Orthorhombic CaZnAl from first principles

The starting structure is a guess, made by putting other elements into another crystal's structure, and relaxing or resizing it with learned potentials.

Method
Our DFT code relaxed the cell in r2SCAN, with our DFT code's soft PAW datasets, plane waves to 500 eV, Gaussian smearing of 0.1 eV. A copy was also relaxed with PBEsol (our DFT code) and the machine-learned potential SevenNet-l3i5.

Computing times, on virtual CPUs of a shared AMD EPYC server
Method | k-points | One run
r2SCAN (our DFT code) | 9×9×9 | 81 s on 1 CPU
r2SCAN (VASP) | 9×9×9 | not given
PBEsol (our DFT code) | 9×9×9 | 63 s on 1 CPU
r2SCAN+D4 (our DFT code) | 9×9×9 | 46 s on 1 CPU
HSE06 (our DFT code) | 9×9×9 | 75 s on 8 CPUs
SevenNet-l3i5 | n/a | under 1 s on 1 CPU
One run is the wall time to compute the 6-atom cell from scratch, at fixed geometry with those k-points, plus any analysis of its bands, orbitals and charges, which differs between methods.

The density of states is a broadened average over interpolated bands, and can be 20% or more from the value at the Fermi level itself.

Structure
The crystal is orthorhombic (Imm2). Its primitive cell in POSCAR format:
CaZnAl
1.0
-2.2653 3.645 3.9208
2.2653 -3.645 3.9208
2.2653 3.645 -3.9208
Al Ca Zn
2 2 2
Direct
0.5957 0.2887 0.307
0.9817 0.2887 0.693
0.9956 0.9956 0
0.4163 0.9163 0.5
0.8261 0.6192 0.2069
0.4124 0.6192 0.7931

Properties
Formation energy (eV/atom): r2SCAN gives −0.343, PBEsol gives −0.306, SevenNet-l3i5 gives −0.326
Volume per atom (Å³): r2SCAN gives 21.58, PBEsol gives 21.01, SevenNet-l3i5 gives 22.01
Bulk modulus (GPa): PBEsol gives 54, SevenNet-l3i5 gives 43
Density of states at E_F (states/eV per atom): r2SCAN gives 0.38, PBEsol gives 0.43
Shear modulus (GPa): PBEsol gives 38, SevenNet-l3i5 gives 18
Debye temperature from elasticity (K): PBEsol gives 394, SevenNet-l3i5 gives 278
Highest phonon at Γ (cm⁻¹): PBEsol gives 272, SevenNet-l3i5 gives 239

It has no band gap in r2SCAN. It has none in HSE06 either.

Stability
At 0 K, PBEsol finds no imaginary vibration at the zone centre.